Relaxed surfaces of NaMn4Ca3Si8HO23 (P1)

Miller indices refer to the conventional cell with roughly a = 10.0 Å, b = 10.6 Å, c = 10.6 Å, alpha = 59.7°, beta = 105.2°, gamma = 97.8°. A slab's termination, or an adsorbate's site, needn't be the most stable one. Unless it was free, the lattice is the bulk crystal's, which may come from another functional.

A (1-10) slab (12 Ca, 4 H, 16 Mn, 4 Na, 92 O and 32 Si atoms), relaxed in r2SCAN+U with the first 63 atoms held:
160
Lattice="10.5502 0 0 -2.718 13.2189 0 0 0 27.9126" pbc="T T F"
O 2.368 2.027 11.503
O 7.68 1.989 11.517
O -1.66 8.604 11.501
O 3.627 8.676 11.59
O 4.997 2.226 11.745
O 0.982 8.768 11.724
O -0.256 2.245 11.774
O 6.304 8.908 11.842
Ca 2.797 11.06 11.934
Ca 1.38 4.38 12.029
Ca 7.937 10.98 11.988
Na 6.746 4.354 12.088
O 2.34 6.516 12.481
O 7.448 6.585 12.546
O -1.724 13.177 12.538
Si 3.598 2.267 12.644
Si -0.428 8.866 12.624
O 3.522 13.199 12.563
Si 8.863 2.299 12.661
Si 4.873 8.917 12.688
O 3.349 3.774 13.11
O -0.668 10.372 13.108
O 8.624 3.746 13.231
O 4.599 10.383 13.248
Mn 0.129 12.332 13.164
Mn 9.263 5.716 13.292
Mn 5.335 12.369 13.384
Mn 4.02 5.709 13.533
O 3.556 1.076 13.716
O 8.886 1.132 13.774
O -0.428 7.745 13.771
O 4.847 7.722 13.769
O 1.854 11.51 14.138
O 0.619 4.922 14.162
O 5.833 4.923 14.188
O 7.241 11.562 14.187
Mn 0.161 0.412 14.519
Mn 5.347 0.325 14.647
Mn 1.38 6.911 14.589
Mn 6.693 6.906 14.556
O 0.949 2.292 14.685
O 6.134 2.269 14.795
O 2.145 8.872 14.761
O 7.466 8.904 14.78
Si 0.628 3.736 15.251
Si 5.864 3.758 15.283
Si 1.932 10.364 15.26
Si 7.194 10.385 15.275
O 3.207 6.083 15.442
O 8.513 6.05 15.357
H -0.717 12.544 15.385
O 4.52 12.723 15.408
Ca 8.064 1.631 15.936
Na 2.923 1.87 15.869
Ca -1.246 8.143 15.978
Ca 4.035 8.232 15.973
O 9.736 3.731 16.111
O 4.463 3.823 16.195
O 0.534 10.448 16.204
O 5.806 10.447 16.181
O 3.193 10.6 16.325
O 7.111 4.008 16.398
O -2.106 10.648 16.406
O -1.942 11.941 7.539
O 3.37 11.903 7.514
O 2.328 5.389 7.582
O 7.286 5.359 7.556
Mn 1.499 0.512 8.03
Mn 6.774 0.484 8.035
Mn 2.839 7.242 8.036
O 7.434 2.548 8.065
O 2.231 2.591 8.081
Mn 8.014 7.156 8.113
O 3.5 9.137 8.056
O -1.856 9.172 8.124
Si 2.076 4.136 8.526
Si 7.323 4.099 8.509
Si -2.054 10.726 8.542
Si 3.276 10.679 8.51
H 4.651 6.286 8.814
O -0.694 6.548 8.834
O 0.567 13.079 8.783
O 5.826 13.109 8.859
O 1.797 10.678 9.349
O 0.682 4.247 9.428
Ca 3.971 1.86 9.518
Ca 9.211 1.914 9.517
O 5.946 4.15 9.519
Ca -0.002 8.59 9.475
Na 5.452 8.857 9.455
O 7.095 10.785 9.473
O 8.635 4.251 9.571
O 3.322 4.264 9.731
O -0.79 10.904 9.703
O 4.438 10.949 9.74
Si 0.622 11.807 9.748
Si 4.7 5.151 9.784
Si -0.604 5.266 9.787
Si 5.853 11.853 9.847
O 5.94 0.739 9.935
O 0.653 0.758 9.919
O 2.037 7.348 9.902
O 7.071 7.309 9.95
H 4.812 5.7 11.163
O -0.41 5.603 11.338
O 0.929 12.198 11.272
Si 0.955 1.133 11.433
Si 6.243 1.137 11.45
Si 2.272 7.731 11.434
Si 7.439 7.733 11.438
O 6.108 12.214 11.387
O 1.785 4.064 16.43
Si -0.7 11.488 16.446
O 4.447 0.363 16.543
O 10.022 0.419 16.474
Si 3.224 4.903 16.544
Si 8.539 4.873 16.455
O 5.912 7.068 16.519
Si 4.551 11.538 16.491
O 0.655 7.053 16.562
H -0.537 12.085 17.788
Si 10.177 0.735 18.042
O 8.89 5.271 17.952
O 4.826 11.903 18.006
Si 4.775 0.721 18.071
O 6.209 1.642 18.15
O 3.537 5.259 18.053
Si 0.924 7.403 18.107
Si 6.18 7.364 18.068
O 2.34 8.291 18.222
O 7.572 8.329 18.186
O 0.947 1.734 18.269
O 8.871 1.722 18.383
Ca 0.272 4.071 18.421
Ca 5.442 3.973 18.48
O -0.326 8.471 18.464
O 4.988 8.459 18.496
Na 1.65 10.539 18.464
Ca 6.625 10.584 18.55
O 3.656 1.884 18.562
O 7.572 12.627 18.94
O 6.235 6.062 18.987
O 2.065 12.671 19.032
O 0.935 6.126 19.072
Si 7.461 1.817 19.319
Si 2.213 1.893 19.41
Si -1.734 8.507 19.368
Si 3.556 8.496 19.425
O 7.327 3.384 19.734
Mn 7.992 5.467 19.816
O -1.923 10.081 19.79
O 2.011 3.43 19.891
Mn 2.679 5.494 19.936
O 3.452 10.025 19.898
Mn 3.822 12.066 19.866
Mn -1.376 12.06 20.052
O 7.349 0.624 20.345
O 2.087 0.613 20.354
O 3.456 7.258 20.406
O 8.668 7.291 20.362

A (110) slab (12 Ca, 4 H, 16 Mn, 4 Na, 92 O and 32 Si atoms), relaxed in r2SCAN+U with the first 62 atoms held:
160
Lattice="10.5502 0 0 2.6036 13.2749 0 0 0 27.973" pbc="T T F"
O 2.462 5.139 11.565
O 7.715 5.111 11.585
Na 5.641 9.248 11.724
O 11.635 11.732 11.654
O 5.086 4.88 11.797
O 10.398 4.896 11.834
O 8.994 11.517 11.829
O 3.731 11.602 11.753
Ca 1.535 2.728 11.965
Ca 10.782 9.327 11.959
Ca 6.804 2.738 12.053
O 2.347 0.554 12.591
O 7.622 0.555 12.567
O 6.274 7.14 12.63
O 11.603 7.195 12.571
Si 3.678 4.852 12.696
Si 8.966 4.873 12.686
Si 2.378 11.483 12.71
Si 7.549 11.492 12.705
O 3.397 3.375 13.199
O 8.688 3.392 13.205
O 2.199 9.973 13.192
O 7.204 10.038 13.244
Mn 2.878 7.977 13.251
Mn 8.065 8.109 13.33
Mn 4.193 1.383 13.364
Mn 9.43 1.415 13.357
O 3.712 6.023 13.808
O 8.957 6.046 13.786
O 7.552 12.667 13.791
O 12.994 12.606 13.863
O 0.707 2.311 14.139
O 9.956 8.912 14.11
O 6.013 2.228 14.176
H 4.719 8.899 14.29
Mn 6.763 0.183 14.619
Mn 1.52 0.424 14.613
Mn 5.565 6.693 14.619
Mn 10.771 6.911 14.571
H 4.876 11.323 14.626
O 10.246 11.539 14.744
O 6.361 4.83 14.773
O 0.997 4.949 14.767
Si 9.986 10.053 15.237
Si 6.036 3.365 15.301
Si 0.716 3.467 15.26
O 2.126 7.754 15.334
Si 4.734 10.007 15.294
O 3.333 1.12 15.364
O 8.67 1.094 15.366
O 7.29 7.709 15.389
Ca 8.233 5.531 15.954
Ca 2.823 5.59 16.032
Na 6.849 12.327 16.043
Ca 12.034 12.268 16.019
O 9.837 3.409 16.111
O 3.33 10.019 16.13
O 4.612 3.375 16.161
O 8.629 9.941 16.182
O 5.97 9.827 16.34
O 11.242 9.805 16.343
O 1.963 3.182 16.356
O 2.303 1.916 7.419
O 5.95 8.764 7.379
O 11.387 8.412 7.531
H 7.47 3.923 7.557
H 7.449 1.502 7.68
Mn 2.909 0.138 8.034
O 2.278 4.656 8.083
Mn 1.544 6.633 8.065
O 11.63 11.139 8.062
O 6.113 11.442 8.102
Mn 6.584 7.154 8.234
Mn 10.932 12.97 8.272
Si 7.466 2.777 8.5
Si 2.198 3.093 8.469
Si 11.302 9.616 8.537
Si 5.905 9.899 8.48
O 10.039 0.564 8.795
O 4.765 0.698 8.762
O 3.39 7.363 8.753
O 8.484 7.392 8.757
O 8.814 2.844 9.394
O 6.147 2.882 9.432
O 9.842 9.704 9.358
O 4.483 9.78 9.378
O 0.883 2.855 9.474
Ca 2.913 11.73 9.5
O 3.511 2.968 9.566
Ca 3.902 5.378 9.647
O 7.194 9.596 9.581
Ca 7.89 11.936 9.62
Na 9.289 5.479 9.675
Si 8.601 8.641 9.749
Si 4.785 1.925 9.787
Si 10.149 1.856 9.757
Si 3.375 8.566 9.813
O 1.932 9.44 9.767
O 6.023 6.307 9.95
O 11.343 6.46 9.975
O 9.95 12.992 9.994
O 4.693 13.139 9.955
O 10.192 1.549 11.313
O 4.964 1.556 11.318
O 3.691 8.101 11.3
O 8.829 8.292 11.289
Si 6.312 5.998 11.514
Si 11.573 6.02 11.478
O 6.408 11.846 11.494
Si 10.226 12.613 11.544
Si 4.972 12.694 11.467
O 7.236 3.088 16.428
Si 8.69 2.246 16.503
Si 3.365 2.275 16.489
O 4.74 6.765 16.487
O 10.05 6.788 16.504
Si 2.085 8.905 16.463
Si 7.371 8.893 16.488
O 3.514 13.156 16.47
O 6.135 0.095 16.571
O 9.03 1.762 17.951
O 3.711 1.867 17.974
O 2.395 8.512 17.957
O 7.62 8.518 17.998
Si 4.964 6.408 18.052
Si 10.258 6.409 18.062
Si 3.733 12.949 18.063
Si 8.977 13.005 18.106
O 6.323 5.434 18.182
O 1.081 5.468 18.188
O 5.107 11.991 18.212
O 10.392 12.06 18.182
O 3.703 5.37 18.374
O 8.959 5.404 18.359
O 2.494 11.859 18.442
Ca 5.635 3.036 18.502
Na 10.941 3.056 18.49
Ca 9.523 9.783 18.515
Ca 4.246 9.782 18.597
O 7.819 11.878 18.568
O 1.12 0.959 18.965
O 5.013 7.697 18.992
O 10.283 7.7 19.006
O 6.421 1.002 19.072
Si 7.6 5.272 19.34
Si 2.319 5.25 19.366
Si 6.35 11.88 19.407
Si 11.626 11.868 19.376
Mn 8.226 1.633 19.83
Mn 2.785 1.666 19.848
O 2.264 3.718 19.829
O 7.473 3.713 19.757
O 11.422 10.315 19.81
Mn 6.763 8.278 19.889
Mn 12.042 8.264 19.859
O 6.142 10.328 19.87
O 2.226 6.495 20.346
O 6.188 13.139 20.341
O 7.469 6.48 20.351
O 11.526 13.091 20.36

A (010) slab (12 Ca, 4 H, 16 Mn, 4 Na, 92 O and 32 Si atoms), relaxed in r2SCAN+U with the first 88 atoms held:
160
Lattice="9.9603 0 0 2.7691 10.1803 0 0 0 33.2057" pbc="T T F"
O 9.482 3.208 11.946
O 2.469 4.032 11.999
O 8.183 6.533 12.036
O 10.889 8.34 11.983
O 3.866 9.103 11.991
O 3.755 0.611 12.144
O 6.709 1.458 12.145
O 5.243 5.765 12.058
Ca 6.051 3.653 12.537
Ca 7.307 8.638 12.521
Si 4.603 6.23 13.433
O 3.051 6.661 13.413
O 8.924 0.607 13.476
Si 7.377 1.028 13.534
Si 3.163 1.109 13.534
O 1.626 1.55 13.497
Mn 10.933 3.614 13.487
O 10.323 5.693 13.494
Si 8.762 6.091 13.453
Mn 2.385 8.736 13.459
O 7.83 4.862 14.072
O 5.502 7.467 14.093
O 4.113 2.326 14.152
O 9.246 9.992 14.254
O 4.802 4.884 14.426
O 8.526 7.446 14.414
O 7.136 2.37 14.528
O 6.195 9.973 14.551
Si 3.873 3.684 15.132
O 2.339 4.134 15.121
Mn 1.829 6.151 15.053
O 3.691 9.169 15.141
Mn 10.248 1.137 15.223
O 9.621 3.188 15.164
Si 8.078 3.612 15.182
Si 9.432 8.602 15.192
Si 5.241 8.739 15.17
O 10.967 8.116 15.258
Na 6.355 6.058 16.01
Ca 5.216 1.039 16.126
O 4.518 3.229 16.512
O 8.754 0.632 16.632
O 1.792 1.391 16.626
O 7.505 4.124 16.572
O 5.79 8.257 16.576
O 8.739 8.976 16.579
H 9.934 5.876 16.694
O 3.076 6.507 16.694
Na 1.099 3.525 17.035
Ca 2.45 8.718 17.058
O 3.911 0.543 18.035
Si 2.361 0.988 18.037
Si 8.106 1.077 18.011
O 6.568 1.528 17.975
Mn 5.984 3.646 17.96
Mn 7.2 8.69 17.992
O 5.31 5.685 18.116
Si 3.754 6.065 18.071
Si 9.491 6.144 18.084
H 8.052 6.551 18.115
O 2.817 4.87 18.75
O 10.421 7.346 18.683
O 4.202 9.938 18.716
O 9.011 2.239 18.775
O 9.734 4.797 18.968
O 11.105 9.894 18.985
O 2.126 2.278 19.079
O 3.485 7.413 19.063
Mn 5.255 1.04 19.684
O 4.605 3.096 19.707
Si 3.051 3.51 19.714
Si 8.798 3.603 19.709
O 7.271 4.099 19.731
O 5.98 8.159 19.74
Si 4.43 8.615 19.735
Si 10.181 8.707 19.683
O 8.621 9.083 19.659
Mn 6.5 6.096 19.869
Ca 10.21 1.04 20.662
Ca 1.701 6.117 20.72
O 9.452 3.205 21.099
O 2.429 3.967 21.108
O 10.815 8.253 21.063
O 3.801 9.078 21.115
O 3.806 0.63 21.174
O 6.746 1.397 21.153
O 5.088 5.656 21.26
O 8.042 6.503 21.262
Na 11.646 7.653 7.435
O 10.156 5.863 7.513
O 3.15 6.055 7.475
H 8.79 0.762 7.588
Ca 1.704 4.183 7.61
O 1.974 1.891 7.66
H 6.836 1.51 8.831
Si 2.439 1.077 8.936
Si 8.291 1.114 8.936
Si 3.819 6.015 8.909
Si 9.496 6.275 8.893
O 7.998 6.851 8.922
O 3.968 0.493 8.974
Mn 5.915 3.665 9.038
O 5.356 5.585 9.003
Mn 7.32 8.745 9.084
O 9.128 2.377 9.521
O 4.241 9.995 9.518
O 2.884 4.77 9.611
O 10.473 7.481 9.561
O 3.551 7.383 9.848
O 9.746 4.969 9.925
O 11.202 10.009 9.928
O 2.231 2.189 10.186
O 7.325 4.048 10.513
Si 4.404 8.664 10.538
O 4.675 3.094 10.628
Si 8.902 3.693 10.556
Mn 6.686 6.177 10.575
O 5.972 8.231 10.568
Si 10.282 8.782 10.593
O 8.733 9.253 10.579
Si 3.096 3.489 10.672
Mn 5.174 1.048 10.765
Ca 0.395 1.09 11.615
Ca 11.627 6.154 11.573
Ca 5.9 3.502 21.714
Ca 7.355 8.694 21.723
O 1.641 1.525 22.535
O 8.872 0.473 22.553
Si 7.291 0.88 22.569
Si 3.22 1.137 22.576
Mn 0.979 3.561 22.591
O 10.248 5.604 22.554
Si 8.68 5.993 22.621
Si 4.553 6.227 22.644
O 2.992 6.668 22.604
Mn 12.291 8.665 22.628
O 4.058 2.481 23.081
O 7.79 4.695 23.133
O 5.464 7.523 23.101
O 9.205 9.731 23.059
O 7.108 2.186 23.6
O 6.184 10.012 23.612
O 8.46 7.237 23.73
O 4.781 4.995 23.757
Mn 0.296 1.018 24.094
O 9.59 2.911 24.12
O 2.29 4.219 24.116
Mn 11.579 6.105 24.14
O 10.951 8 24.133
O 3.713 9.317 24.188
Si 8.055 3.425 24.251
Si 3.814 3.654 24.301
Si 9.426 8.566 24.294
Si 5.237 8.774 24.265
Ca 6.63 6.069 25.253
O 7.555 4.056 25.594
O 5.751 8.091 25.578
O 8.936 9.151 25.639
O 4.302 3.091 25.656
Na 5.255 1.036 25.833
